Relaxed crystal structures

Zr3N2 (R-3c), relaxed in PBEsol:
{"group": "R-3c", "cell": {"a": 5.599, "c": 15.578}, "sites": [["Zr", "18e", 0.325, 0, 0.25], ["N", "12c", 0, 0, 0.1613]]}
